Relaxed surfaces of Rb4Hf4Ge3O16 (P-4)

Miller indices refer to the conventional cell with roughly a = 8.3 Å, c = 8.3 Å. A slab's termination, or an adsorbate's site, needn't be the most stable one. Unless it was free, the lattice is the bulk crystal's, which may come from another functional.

A (100) slab (12 Ge, 16 Hf, 64 O and 16 Rb atoms), relaxed in r2SCAN with the first 54 atoms held:
108
Lattice="8.3934 0 0 0 16.3539 0 0 0 32.7025" pbc="T T F"
O 0.929 0.954 12.169
O 5.192 1.032 12.202
O 7.233 3.159 12.214
O 7.421 7.223 12.213
O 0.929 9.131 12.169
O 5.192 9.209 12.202
O 7.233 11.336 12.214
O 7.421 15.4 12.213
Ge 0 4.088 13.142
Ge 4.197 8.098 13.142
Ge 0 12.265 13.142
Ge 4.197 16.275 13.142
O 3.201 1.032 14.082
O 7.464 0.954 14.115
O 1.16 3.159 14.071
O 0.973 7.223 14.071
O 7.464 9.131 14.115
O 3.201 9.209 14.082
O 1.16 11.336 14.071
O 0.973 15.4 14.071
O 5.177 7.115 14.199
O 5.177 15.292 14.199
Hf 1.177 1.122 14.348
O 7.465 5.018 14.303
Hf 7.188 7.055 14.319
Hf 1.177 9.299 14.348
O 7.465 13.195 14.303
Hf 7.188 15.232 14.319
Rb 5.532 2.742 14.773
Rb 5.532 10.919 14.773
Rb 1.631 5.435 16.004
Rb 1.631 13.612 16.004
O 7.454 7.145 16.343
O 7.454 15.322 16.343
O 1.057 1.062 16.359
O 1.057 9.239 16.359
Ge 0 0.079 17.339
Ge 0 8.256 17.339
O 7.337 1.062 18.319
O 0.94 7.145 18.335
O 7.337 9.239 18.319
O 0.94 15.322 18.335
Rb 6.762 5.435 18.674
Rb 6.762 13.612 18.674
Rb 2.862 2.742 19.905
Rb 2.862 10.919 19.905
Hf 7.216 1.122 20.33
Hf 7.216 9.299 20.33
O 0.929 5.018 20.375
Hf 1.205 7.055 20.359
O 0.929 13.195 20.375
Hf 1.205 15.232 20.359
O 3.217 7.115 20.479
O 3.217 15.292 20.479
Rb 8.356 12.266 9.363
Rb 6.964 6.623 9.546
O 2.101 10.453 9.687
O 6.2 14.003 9.768
O 7.003 0.616 10.061
O 1.253 7.487 10.082
O 7.716 9.411 10.057
O 0.587 15.032 10.067
Ge 7.226 15.238 10.24
Ge 1.106 9.242 10.261
Rb 4.026 12.447 10.826
Rb 2.932 2.745 11.433
Hf 7.209 1.202 11.965
O 0.965 4.948 11.957
Hf 1.242 6.914 12.04
Hf 7.142 9.33 12.012
Hf 1.262 15.209 11.974
O 1.01 13.211 12.093
O 3.254 15.288 12.051
O 3.229 7.028 12.176
O 0.858 0.894 20.518
O 5.18 1.009 20.617
O 7.239 3.133 20.594
O 7.503 7.301 20.554
O 1.01 9.195 20.567
O 5.203 9.218 20.611
O 7.294 11.343 20.627
O 7.324 15.328 20.571
Ge 8.382 4.101 21.536
Ge 4.223 8.075 21.558
Ge 0.029 12.28 21.592
Ge 4.174 16.279 21.561
O 7.382 0.887 22.533
O 3.153 0.955 22.532
O 1.101 3.158 22.497
O 1.028 7.256 22.457
O 3.213 9.212 22.494
O 7.522 9.191 22.518
Hf 1.18 9.29 22.536
O 1.173 11.336 22.522
Hf 7.184 15.192 22.499
O 0.881 15.346 22.465
O 7.42 5.029 22.642
O 5.193 7.159 22.649
O 7.4 13.187 22.71
O 5.143 15.284 22.663
Hf 1.097 1.137 22.904
Hf 7.228 7.085 22.915
Rb 5.453 2.95 23.076
Rb 5.512 10.913 23.176
Rb 2.771 15.109 24.611
O 1.178 0.899 24.737
Rb 1.103 5.202 24.713
O 7.615 7.107 24.723

A (100) slab (12 Ge, 16 Hf, 64 O and 16 Rb atoms), relaxed in r2SCAN:
108
Lattice="8.3934 0 0 0 16.3539 0 0 0 32.6869" pbc="T T F"
Ge 0.259 8.515 7.858
O 0.783 7.151 8.874
O 7.375 9.235 8.858
O 7.763 0.338 9.122
Rb 6.808 13.858 9.189
O 0.461 15.716 9.159
Rb 6.829 5.383 9.271
Rb 2.803 2.746 10.475
Rb 2.891 11.061 10.577
Hf 1.158 7.055 10.889
Hf 7.185 9.309 10.869
Hf 7.246 1.024 11.001
O 0.899 5.012 10.956
O 3.17 7.125 11.004
O 0.884 13.213 10.97
O 7.271 3.092 11.109
O 0.906 9.136 11.098
O 5.163 9.205 11.115
Hf 1.16 15.242 11.061
O 3.187 15.295 11.088
O 5.196 0.984 11.157
O 7.375 7.232 11.154
O 7.184 11.346 11.193
O 0.934 0.961 11.294
O 7.394 15.329 11.379
Ge 8.363 4.06 12.097
Ge 4.158 8.104 12.056
Ge 8.337 12.275 12.123
Ge 4.18 16.276 12.142
O 0.93 7.216 12.995
O 3.171 9.215 13.006
O 1.122 11.334 13.022
O 3.201 1.058 13.081
O 1.105 3.172 13.099
O 5.133 7.126 13.124
O 7.435 9.125 13.052
O 0.971 15.401 13.146
O 7.442 0.942 13.154
O 7.373 5 13.195
Hf 7.146 7.048 13.249
O 5.14 15.319 13.247
Hf 1.144 9.296 13.272
O 7.445 13.175 13.345
Hf 1.179 1.133 13.406
Hf 7.147 15.21 13.418
Rb 5.504 2.758 13.736
Rb 5.521 10.863 13.789
Rb 1.699 5.495 14.906
Rb 1.544 13.527 15.055
O 7.417 7.134 15.277
O 1.036 9.216 15.284
O 1.052 1.06 15.423
O 7.464 15.303 15.438
Ge 8.369 8.24 16.266
Ge 0.024 0.064 16.421
O 0.929 7.126 17.249
O 7.341 9.237 17.264
O 7.357 1.039 17.403
O 0.976 15.311 17.41
Rb 6.85 5.35 17.632
Rb 6.694 13.672 17.781
Rb 2.873 2.686 18.897
Rb 2.889 10.935 18.951
O 0.948 4.998 19.342
Hf 1.247 7.033 19.269
Hf 7.214 9.31 19.281
Hf 7.249 1.119 19.415
O 3.253 7.142 19.44
Hf 1.247 15.225 19.438
O 7.423 7.224 19.541
O 0.952 9.119 19.533
O 1.021 13.177 19.492
O 0.959 0.948 19.635
O 5.192 9.235 19.606
O 7.289 11.349 19.588
O 3.26 15.303 19.562
O 5.222 1.038 19.681
O 7.271 3.157 19.665
O 7.463 15.393 19.692
Ge 4.214 8.099 20.545
Ge 0.057 4.098 20.564
Ge 0.031 12.237 20.589
Ge 4.235 16.281 20.631
O 1 7.152 21.308
O 7.459 9.138 21.393
O 1.21 3.169 21.494
O 3.197 9.161 21.53
O 1.018 15.409 21.533
O 3.231 1.028 21.571
O 7.487 0.959 21.589
O 5.207 7.118 21.599
Hf 7.233 7.065 21.625
O 1.123 11.269 21.578
O 7.51 5.036 21.717
Hf 1.147 9.201 21.685
O 7.495 13.189 21.73
O 5.224 15.302 21.683
Hf 1.208 1.132 21.818
Hf 7.236 15.231 21.798
Rb 5.502 2.884 22.11
Rb 5.59 10.923 22.212
Rb 1.564 13.56 23.415
Rb 1.585 5.681 23.498
O 7.932 7.539 23.528
O 0.631 8.515 23.565
O 1.018 1.058 23.828
O 7.611 15.328 23.813
Ge 8.135 0.338 24.829

A (100) slab (6 Ge, 8 Hf, 32 O and 8 Rb atoms), relaxed in r2SCAN with the first 21 atoms held:
54
Lattice="8.177 0 0 0 8.3934 0 0 0 31.707" pbc="T T F"
O 0.954 0.973 13.076
O 5.018 1.16 13.075
O 7.145 3.201 13.087
O 7.223 7.464 13.12
O 1.062 5.177 13.203
Hf 1.122 7.188 13.324
O 3.159 7.465 13.307
Hf 7.055 1.177 13.352
Rb 5.435 5.532 13.778
Rb 2.742 1.631 15.008
O 1.032 7.454 15.348
O 7.115 1.057 15.364
Ge 8.098 0 16.343
O 1.032 0.94 17.339
O 7.115 7.337 17.323
Rb 2.742 6.762 17.679
Rb 5.435 2.862 18.909
Hf 7.055 7.216 19.335
O 3.159 0.929 19.38
Hf 1.122 1.205 19.363
O 1.062 3.217 19.484
Ge 7.826 0.297 7.921
O 0.999 0.836 8.946
O 7.103 7.412 8.92
Rb 2.874 6.953 9.266
Rb 5.323 2.913 10.602
Hf 7.07 7.217 10.933
O 3.153 0.918 10.995
Hf 1.116 1.198 10.963
O 1.057 3.208 11.087
O 7.217 0.938 11.171
O 7.15 5.194 11.198
O 5.026 7.235 11.221
O 0.958 7.412 11.221
Ge 0.081 4.195 12.143
Ge 4.093 8.389 12.153
O 7.216 0.933 19.591
O 7.143 5.178 19.637
O 5.011 7.259 19.638
O 0.949 7.404 19.615
Ge 4.078 0.021 20.584
Ge 0.089 4.187 20.577
O 0.989 0.975 21.39
O 7.201 7.44 21.455
O 5.038 1.135 21.551
O 7.198 3.169 21.558
Hf 7.098 1.124 21.74
O 1.051 5.184 21.651
Hf 1.095 7.212 21.705
O 3.13 7.479 21.735
Rb 5.373 5.531 22.147
O 7.795 0.615 23.625
Rb 2.359 1.657 23.556
O 0.607 7.925 23.601

A (001) slab (6 Ge, 8 Hf, 32 O and 8 Rb atoms), relaxed in r2SCAN with the first 23 atoms held:
54
Lattice="8.3934 0 0 0 8.3934 0 0 0 32.2539" pbc="T T F"
Ge 4.197 0 12.889
Ge 0 4.197 13.047
O 7.464 0.973 13.921
O 0.929 7.421 13.921
O 3.201 0.94 14
O 1.057 3.217 14.029
O 7.337 5.177 14.029
O 5.192 7.454 14
Hf 1.177 1.205 14.09
Hf 7.216 7.188 14.09
Rb 5.532 1.631 15.709
Rb 2.862 6.762 15.709
O 1.16 0.929 16.127
O 7.233 7.465 16.127
Ge 0 0 17.056
O 7.465 1.16 17.985
O 0.929 7.233 17.985
Rb 1.631 2.862 18.403
Rb 6.762 5.532 18.403
Hf 7.188 1.177 20.022
Hf 1.205 7.216 20.022
O 5.177 1.057 20.083
O 3.217 7.337 20.083
Rb 0.117 4.231 9.373
O 6.373 6.061 9.497
O 7.109 0.684 9.911
O 0.678 7.041 9.921
Ge 7.325 7.339 10.023
Rb 4.904 4.903 11.493
Hf 7.206 1.275 11.846
Hf 1.277 7.208 11.836
O 7.401 3.274 11.91
O 3.281 7.29 11.903
O 0.921 0.896 12.025
O 7.354 7.395 11.961
O 5.206 1.144 12.071
O 1.035 5.202 12.057
O 0.862 0.848 20.138
O 0.836 5.175 20.095
O 7.307 3.198 20.231
O 7.298 7.393 20.163
Ge 4.16 0.013 21.091
Ge 8.357 4.194 21.273
O 7.353 0.898 22.115
O 3.148 0.995 22.112
Hf 7.154 7.209 22.086
O 0.839 7.357 22.08
O 0.988 3.209 22.243
O 7.247 5.178 22.232
O 5.134 7.416 22.199
Hf 1.097 1.165 22.496
Rb 5.245 2.968 22.557
Rb 2.783 7.105 24.166
O 1.176 0.793 24.298

A (111) slab (9 Ge, 12 Hf, 48 O and 12 Rb atoms), relaxed in r2SCAN with the first 36 atoms held:
81
Lattice="11.718 0 0 5.706 10.235 0 0 0 30.6575" pbc="T T F"
O 1.668 0.944 12.669
O 10.693 0.958 12.726
O 6.012 8.855 12.676
O 12.071 3.603 12.828
Rb 12.769 6.491 12.762
O 9.057 8.699 12.753
O 14.694 8.822 12.801
Rb 8.061 1.536 13.047
Rb 3.388 2.999 13.101
Hf 0.366 0.238 14.163
Rb 6.149 6.811 14.455
Ge 14.877 8.739 14.542
Ge 9.073 8.771 14.496
Ge 11.969 3.589 14.589
O 13.418 4.486 15.043
O 14.894 7.036 14.955
O 10.527 4.412 15.122
O 7.585 9.484 15.117
O 10.461 9.649 15.084
O 12.04 1.961 15.21
O 9.011 7.148 15.18
O 16.357 9.418 15.192
O 13.564 9.68 15.221
O 11.993 7.08 15.295
Hf 10.398 6.085 16.24
Hf 13.671 6.076 16.301
Hf 11.944 8.97 16.268
O 12.024 5.503 17.479
O 10.693 7.841 17.529
O 13.386 7.827 17.472
O 6.365 0.252 17.632
Rb 7.063 3.14 17.566
O 3.351 5.347 17.556
O 8.988 5.47 17.604
Rb 8.061 8.42 17.85
Rb 15.106 9.882 17.904
O 3.467 1.731 8.03
Rb 7.19 9.961 7.95
Rb 6.017 0.59 8.279
O 7.67 2.715 8.885
O 6.143 5.566 9.016
Ge 3.367 1.932 9.714
Ge 8.886 2.312 10.111
Hf 6.414 3.929 10.14
O 10.559 2.799 10.161
Ge 5.982 6.743 10.345
O 7.349 7.846 10.285
O 3.303 0.264 10.355
O 4.863 2.71 10.394
O 4.562 7.782 10.389
O 0.293 0.224 10.476
O 8.948 0.567 10.496
O 2.002 2.756 10.49
O 7.985 3.33 11.302
Hf 12.024 2.111 11.369
Hf 16.085 9.527 11.399
Hf 7.698 9.452 11.456
O 6.017 5.442 11.582
Rb 2.365 2.476 17.134
Hf 12.079 7.041 18.889
Ge 3.337 5.386 19.293
Ge 6.224 0.209 19.382
Ge 9.123 5.385 19.361
O 3.257 3.687 19.849
O 9.011 3.695 19.843
O 4.698 0.994 19.891
O 7.654 1.126 19.898
O 4.761 6.22 19.908
O 13.643 6.196 19.944
O 10.541 6.188 20.008
O 7.737 6.329 20.037
O 11.953 8.811 20.008
O 6.209 3.663 20.057
Hf 4.684 2.745 21.016
Hf 6.204 5.414 21.099
Hf 7.734 2.768 21.155
Rb 9.659 8.377 21.344
O 6.157 1.978 22.111
O 4.692 4.466 22.111
O 7.605 4.471 22.184
Rb 13.843 5.359 22.4
